Relaxed structures from a DFT study of cleavage through a sheet of As on Rh sites in the (111) plane of Rh (Fm-3m); 4.0 As per nm² or 1 per 4 primitive cells of the plane, neutral cell, cut between atomic planes 2.19 Å apart

They can include metastable forms, forms that only their symmetry keeps from distorting, and reference structures, such as a clean host or a free molecule. Many lattices were held, and may come from another functional. Learned potentials proposed many of the starting structures, and made any amorphous part.

A slab (1 As and 27 Rh atoms), relaxed in r2SCAN with the first 4 atoms held:
28
Lattice="5.3743 0 0 2.6871 4.6543 0 0 0 25.7" pbc="T T F"
Rh 1.344 0.775 12.832
Rh 4.031 0.775 12.832
Rh 2.688 3.102 12.832
Rh 5.375 3.102 12.832
Rh 1.344 0.775 6.295
Rh 4.031 0.772 6.297
Rh 2.685 3.104 6.297
Rh 5.378 3.104 6.297
Rh 2.69 1.552 8.441
Rh 5.373 1.552 8.441
Rh 4.031 3.876 8.441
Rh 6.719 3.878 8.44
Rh 0.001 0 10.619
Rh 2.687 0 10.619
Rh 1.344 2.326 10.619
Rh 4.031 2.327 10.629
Rh 2.689 1.548 15.044
Rh 5.377 1.553 15.044
Rh 4.028 3.879 15.044
Rh 6.719 3.878 15.001
Rh 2.694 0.017 17.223
Rh 4.031 2.327 17.217
Rh 6.7 2.323 17.223
Rh 2.7 4.64 17.223
As 1.344 0.775 19.423
Rh 4.232 0.784 19.405
Rh 2.595 2.924 19.405
Rh 5.267 3.272 19.405

A periodic cell of the crystal with a sheet of the guest (Rh27As), relaxed in r2SCAN:
{"group": "R-3m", "cell": {"a": 5.374, "c": 46.196}, "sites": [["As", "3a", 0, 0, 0], ["Rh", "6c", 0, 0, 0.1429], ["Rh", "6c", 0, 0, 0.2855], ["Rh", "6c", 0, 0, 0.429], ["Rh", "9e", 0, 0.5, 0], ["Rh", "18h", 0.0001, 0.5001, 0.5714], ["Rh", "18h", 0.0003, 0.5001, 0.1429], ["Rh", "18h", 0.0005, 0.5003, 0.2858]]}
